Relaxed point defects in Mg4Se2BiI (I-4)

Each is one defect in a periodic cell, named by the atoms that it adds and removes. Nearby atoms may have rearranged, and its site needn't be the most stable one. Unless it was free, the lattice is the bulk crystal's, which may come from another functional.

Li in place of one Mg atom (Bi6I6LiMg23Se12, charge +1), relaxed in r2SCAN:
48
Lattice="3.1765 -9.5296 -6.189 3.1765 9.5296 -6.189 9.5296 -3.1765 6.189" pbc="T T T"
Se 6.435 -3.193 -9.337
I 9.726 -0.21 -9.27
Mg 4.713 -4.271 -7.769
Mg 7.857 -1.816 -7.675
Mg 4.315 1.504 -7.371
Bi 6.42 0.173 -6.345
Se 9.595 3.119 -6.172
Se 9.507 -3.096 -6.145
Bi 12.875 -0.094 -6.064
Bi 6.213 -5.981 -6.033
Mg 14.634 -4.974 -4.887
Mg 4.563 -1.269 -4.793
Mg 4.575 4.781 -4.786
Li 4.639 -8.511 -4.711
Mg 10.816 -1.357 -4.724
Mg 8.074 1.655 -4.681
Mg 8.245 -4.652 -4.542
Se 4.319 -6.201 -3.945
I 12.597 -3.251 -3.168
I 6.424 -2.89 -3.096
Se 3.116 0.043 -3.05
Se 9.44 0.125 -3.111
Se 9.486 6.211 -3.076
Se 9.422 -6.335 -2.999
I 6.086 3.145 -2.843
Mg 4.96 -5.096 -1.659
Mg 1.672 -1.563 -1.577
Mg 10.943 1.431 -1.468
Mg 10.982 -11.56 -1.397
Mg 10.874 -4.913 -1.401
Mg 8.008 -1.114 -1.359
Mg 8.128 -7.827 -1.308
Mg 8.002 5.006 -1.346
Mg 4.335 1.217 -1.129
Bi 3.228 -3.449 -0.221
Se 12.694 -6.129 -0.04
Bi 9.421 -3.052 0.025
Se 6.209 0.022 0.131
Se 12.517 0.037 0.08
Bi 9.429 3.135 0.091
Mg 11.767 -8.158 1.242
Mg 5.014 -1.947 1.356
Mg 7.727 -4.711 1.461
Mg 11.207 -1.643 1.573
Mg 7.583 1.699 1.56
I 9.56 -6.495 2.978
I 9.459 0.047 3.213
Se 9.602 -3.36 6.037

Li in place of one Mg atom (Bi16I16LiMg63Se32, charge -1), relaxed in r2SCAN:
128
Lattice="0 -12.7062 -12.378 -12.7062 0 -12.378 12.7062 0 -12.378" pbc="T T T"
Se -0.013 -9.53 -34.005
Mg -1.465 -10.815 -32.372
Mg -4.523 -11.219 -29.49
Mg 1.847 -11.232 -29.526
Mg -1.837 -7.814 -29.515
Se 3.183 -12.702 -27.853
Se -9.519 -12.683 -27.827
I -6.356 -9.522 -27.834
I 0.005 -9.527 -27.849
Mg -1.699 -11.372 -26.194
Mg 4.661 -11.373 -26.193
Mg -4.647 -7.685 -26.2
Mg 1.704 -7.681 -26.194
Mg -1.699 -5.008 -26.196
Mg -8.123 -11.296 -26.103
Se -6.366 -12.702 -24.751
Se 6.362 -12.703 -24.752
Bi -3.176 -9.532 -24.751
Bi 3.181 -9.527 -24.752
Se 0.002 -6.347 -24.757
Bi -3.192 -3.192 -24.74
Bi -9.687 -9.643 -24.553
Mg -7.714 -8.122 -23.403
Mg -1.311 -1.696 -23.365
Mg -5.035 -11.007 -23.321
Mg 1.334 -11.005 -23.317
Mg 7.708 -11.005 -23.312
Mg 5.033 -8.054 -23.316
Mg -1.33 -8.049 -23.321
Mg -5.037 -4.671 -23.317
Mg 1.34 -4.636 -23.326
Li -11.514 -11.165 -23.154
I 3.18 -12.702 -21.656
Se -6.348 -9.525 -21.667
Se 0.004 -9.525 -21.657
Se 6.36 -9.531 -21.653
I -3.171 -6.356 -21.654
I 3.18 -6.353 -21.659
I -9.515 -6.332 -21.65
Se -6.35 -3.178 -21.655
Se 0.002 -3.17 -21.666
I -3.174 -0.001 -21.657
I 3.209 -0.052 -21.643
Mg -7.86 -10.884 -20.054
Mg -1.473 -10.862 -19.995
Mg 4.883 -10.857 -19.988
Mg -11.253 -8.21 -20.032
Mg -4.883 -8.206 -20.003
Mg 1.48 -8.192 -19.992
Mg 7.842 -8.182 -20.007
Mg -7.836 -4.516 -20.004
Mg -1.464 -4.5 -20.006
Mg 4.879 -4.496 -20.001
Mg -4.861 -1.833 -20.014
Mg 1.499 -1.815 -20.027
Bi -6.352 -12.685 -18.574
Bi 0.012 -12.697 -18.55
Se -9.529 -9.531 -18.581
Se -3.17 -9.525 -18.56
Se 3.178 -9.526 -18.552
Bi -12.685 -6.347 -18.559
Bi -6.345 -6.35 -18.559
Bi -0.002 -6.35 -18.557
Bi 6.351 -6.347 -18.569
Se -9.52 -3.166 -18.555
Se -3.173 -3.177 -18.566
Se 3.17 -3.178 -18.56
Bi -6.349 -0.006 -18.559
Bi -0.011 0.001 -18.57
Se 9.515 -9.52 -18.541
Mg -4.501 -11.232 -17.126
Mg 1.837 -11.21 -17.086
Mg -8.203 -7.835 -17.146
Mg -1.821 -7.848 -17.103
Mg 4.521 -7.828 -17.116
Mg -10.86 -4.859 -17.115
Mg -4.498 -4.877 -17.122
Mg 1.853 -4.885 -17.118
Mg 8.2 -4.872 -17.137
Mg -8.207 -1.454 -17.108
Mg -1.844 -1.474 -17.125
Mg 4.513 -1.468 -17.146
I -6.357 -9.529 -15.475
I 0.003 -9.521 -15.452
Se -9.52 -6.356 -15.474
Se -3.164 -6.352 -15.465
Se 3.187 -6.359 -15.459
Se 9.533 -6.346 -15.476
I -12.704 -3.174 -15.467
I -6.347 -3.175 -15.472
I 0.007 -3.178 -15.465
I 6.354 -3.17 -15.478
Se -3.182 0 -15.464
Mg -1.68 -11.406 -13.787
Mg -4.645 -7.688 -13.81
Mg -8.049 -5.018 -13.812
Mg -1.678 -5.035 -13.797
Mg 4.662 -5.018 -13.813
Mg -11.017 -1.286 -13.779
Mg -4.667 -1.323 -13.802
Mg 1.71 -1.335 -13.817
Mg 8.065 -1.336 -13.811
Mg 1.801 -7.728 -13.727
Bi -3.165 -9.529 -12.384
Se -6.347 -6.351 -12.375
Se 0.024 -6.359 -12.373
Se 6.354 -6.364 -12.388
Bi -9.522 -3.167 -12.39
Bi -3.171 -3.176 -12.387
Bi 3.18 -3.177 -12.37
Se 0.005 -0.001 -12.379
Se 12.69 -0.018 -12.39
Mg -1.261 -8.117 -10.945
Mg -5.005 -4.656 -10.934
Mg 1.348 -4.672 -10.924
Mg -7.704 -1.683 -10.916
Mg -1.327 -1.708 -10.941
Mg 5.031 -1.701 -10.941
I -3.168 -6.356 -9.292
Se -6.343 -3.179 -9.284
Se 0.008 -3.176 -9.278
I -3.168 0 -9.283
Mg -1.472 -4.522 -7.626
Mg -4.882 -1.839 -7.621
Mg 1.476 -1.844 -7.612
Se -3.17 -3.173 -6.194
Mg -1.837 -1.477 -4.746
Se -3.176 -0.003 -3.094

Li in place of one Mg atom (Bi16I16LiMg63Se32, atomic moments summing to 0.6 μB), relaxed in r2SCAN:
128
Lattice="0 -12.7062 -12.378 -12.7062 0 -12.378 12.7062 0 -12.378" pbc="T T T"
Mg -1.397 -10.8 -32.466
Bi 0.006 -12.681 -30.981
Se -3.152 -9.542 -30.978
Mg -4.498 -11.229 -29.53
Mg 1.846 -11.233 -29.522
Mg -1.847 -7.84 -29.521
Se -3.171 -12.703 -27.861
I -0.003 -9.533 -27.854
I 6.343 -9.534 -27.854
Se -3.194 -6.382 -27.857
I -6.42 -9.565 -27.8
Mg -8.075 -11.52 -26.157
Mg -1.699 -11.373 -26.198
Mg 4.651 -11.378 -26.194
Mg -4.661 -7.707 -26.191
Mg 1.701 -7.692 -26.197
Mg -1.714 -5.045 -26.202
Bi -3.185 -9.54 -24.751
Bi 3.174 -9.535 -24.754
Se -0.004 -6.364 -24.76
Se 6.348 -6.363 -24.754
Bi -3.164 -3.178 -24.76
Mg -1.274 -1.681 -23.369
Mg -5.016 -11.015 -23.304
Mg 1.331 -11.008 -23.319
Mg 7.704 -11.007 -23.323
Mg -1.335 -8.061 -23.322
Mg 5.018 -8.064 -23.316
Mg 1.337 -4.662 -23.326
Mg -5.006 -4.639 -23.321
Li -11.487 -11.229 -23.2
Mg -7.637 -7.976 -23.232
I -9.467 -12.67 -21.719
I 9.565 -12.698 -21.686
Se -12.596 -9.507 -21.736
Se -0.002 -9.534 -21.659
Se 6.359 -9.537 -21.664
I -3.166 -6.35 -21.663
I 3.171 -6.369 -21.658
I 9.526 -6.367 -21.663
Se 0.02 -3.168 -21.673
Se -6.349 -9.533 -21.645
Se 6.353 -3.211 -21.647
Mg -7.845 -10.877 -20.003
Mg -1.477 -10.865 -20
Mg 4.881 -10.863 -20.003
Mg -11.247 -8.204 -20.002
Mg -4.867 -8.186 -19.996
Mg 1.472 -8.203 -19.995
Mg 7.836 -8.205 -20.007
Mg -7.813 -4.492 -20.003
Mg -1.46 -4.492 -20.012
Mg 4.867 -4.53 -19.989
Mg -4.845 -1.815 -20.027
Mg 1.514 -1.795 -20.049
Bi -6.354 -12.704 -18.565
Se -9.525 -9.521 -18.566
Se -3.18 -9.535 -18.564
Se 3.166 -9.548 -18.561
Bi -0.011 -6.358 -18.558
Bi -6.352 -6.345 -18.568
Bi 12.702 -6.35 -18.56
Se -3.169 -3.167 -18.577
Se 3.166 -3.174 -18.573
Se 9.514 -3.19 -18.573
Bi 6.345 -6.381 -18.547
Mg -1.832 -1.446 -17.167
Mg -4.516 -11.236 -17.128
Mg 1.829 -11.247 -17.132
Mg -8.195 -7.829 -17.134
Mg -1.858 -7.831 -17.126
Mg 4.497 -7.85 -17.129
Mg -10.861 -4.885 -17.137
Mg -4.505 -4.865 -17.142
Mg 1.838 -4.878 -17.135
Mg 8.188 -4.89 -17.13
Mg -8.187 -1.482 -17.139
Mg 4.502 -1.472 -17.14
I -0.01 -9.54 -15.474
Se -9.529 -6.359 -15.478
Se -3.193 -6.352 -15.477
Se 3.157 -6.384 -15.454
I -6.353 -3.177 -15.474
I -0.012 -3.167 -15.486
I 6.339 -3.185 -15.477
I 12.681 -3.218 -15.497
Se -9.554 -0.036 -15.477
Se 3.172 -0.002 -15.475
Se 9.513 -0.016 -15.481
Mg 1.56 -7.644 -13.857
Mg -1.708 -11.428 -13.798
Mg -4.665 -7.698 -13.814
Mg -8.055 -5.03 -13.817
Mg -1.734 -5.004 -13.823
Mg 4.635 -5.008 -13.816
Mg -11.058 -1.386 -13.841
Mg -4.647 -1.334 -13.826
Mg 1.696 -1.331 -13.818
Mg 8.046 -1.343 -13.816
Bi 3.268 -9.417 -12.475
Bi -3.171 -9.534 -12.392
Se -0.042 -6.328 -12.368
Se 6.35 -6.342 -12.388
Bi -9.526 -3.183 -12.391
Bi -3.191 -3.167 -12.364
Bi 3.17 -3.171 -12.37
Se -0.005 -0.001 -12.378
Se 6.355 -0.001 -12.379
Se -6.345 -0.037 -12.341
Mg -1.316 -8.089 -10.929
Mg -5.022 -4.671 -10.936
Mg 1.323 -4.642 -10.94
Mg -7.701 -1.73 -10.908
Mg -1.337 -1.697 -10.94
Mg 5.023 -1.694 -10.941
I 3.179 -6.331 -9.277
Se -0.007 -3.173 -9.28
Se 6.367 -3.163 -9.287
I -3.178 -0.005 -9.274
I 3.175 -0.001 -9.281
Mg -1.485 -4.518 -7.629
Mg -4.891 -1.85 -7.623
Mg 1.476 -1.844 -7.627
Se 3.178 -3.178 -6.192
Bi -0.012 -0.012 -6.186
Bi 6.359 -0.001 -6.193
Mg -1.861 -1.492 -4.754
Se 0.031 -0.004 -0.062
